Relaxed structures: LaCoRhPt3

In LaCoRhPt3, every Co atom was replaced by Ru or Ir. Each began in the structure of LaCoRhPt3, and the atoms and the lattice relaxed within its symmetry.

LaCoRhPt3 (Imma), spin-polarized, not the ground state, relaxed in r2SCAN+rVV10:
{"group": "Imma", "cell": {"a": 8.669, "b": 9.547, "c": 5.118}, "sites": [["Co", "4a", 0, 0, 0], ["La", "4d", 0.25, 0.25, 0.75], ["Pt", "4e", 0, 0.25, 0.2505], ["Pt", "8g", 0.25, 0.0767, 0.25], ["Rh", "4b", 0, 0, 0.5]]}

LaRuRhPt3 (Imma), relaxed in PBEsol:
{"group": "Imma", "cell": {"a": 8.661, "b": 9.387, "c": 5.233}, "sites": [["La", "4d", 0.25, 0.25, 0.75], ["Pt", "4e", 0, 0.25, 0.2392], ["Pt", "8g", 0.25, 0.0796, 0.25], ["Rh", "4b", 0, 0, 0.5], ["Ru", "4a", 0, 0, 0]]}

LaRuRhPt3 (Imma), relaxed in HSE06:
{"group": "Imma", "cell": {"a": 8.715, "b": 9.43, "c": 5.235}, "sites": [["La", "4d", 0.25, 0.25, 0.75], ["Pt", "4e", 0, 0.25, 0.2601], ["Pt", "8g", 0.25, 0.0799, 0.25], ["Rh", "4a", 0, 0, 0], ["Ru", "4b", 0, 0, 0.5]]}

LaIrRhPt3 (Imma), relaxed in PBEsol:
{"group": "Imma", "cell": {"a": 8.655, "b": 9.317, "c": 5.302}, "sites": [["Ir", "4a", 0, 0, 0], ["La", "4d", 0.25, 0.25, 0.75], ["Pt", "4e", 0, 0.25, 0.2426], ["Pt", "8g", 0.25, 0.0802, 0.25], ["Rh", "4b", 0, 0, 0.5]]}

LaIrRhPt3 (Imma), relaxed in r2SCAN+rVV10:
{"group": "Imma", "cell": {"a": 8.675, "b": 9.353, "c": 5.319}, "sites": [["Ir", "4b", 0, 0, 0.5], ["La", "4d", 0.25, 0.25, 0.75], ["Pt", "4e", 0, 0.25, 0.2577], ["Pt", "8g", 0.25, 0.0802, 0.25], ["Rh", "4a", 0, 0, 0]]}

LaIrRhPt3 (Imma), relaxed in HSE06:
{"group": "Imma", "cell": {"a": 8.691, "b": 9.35, "c": 5.316}, "sites": [["Ir", "4a", 0, 0, 0], ["La", "4d", 0.25, 0.25, 0.75], ["Pt", "4e", 0, 0.25, 0.24], ["Pt", "8g", 0.25, 0.0803, 0.25], ["Rh", "4b", 0, 0, 0.5]]}
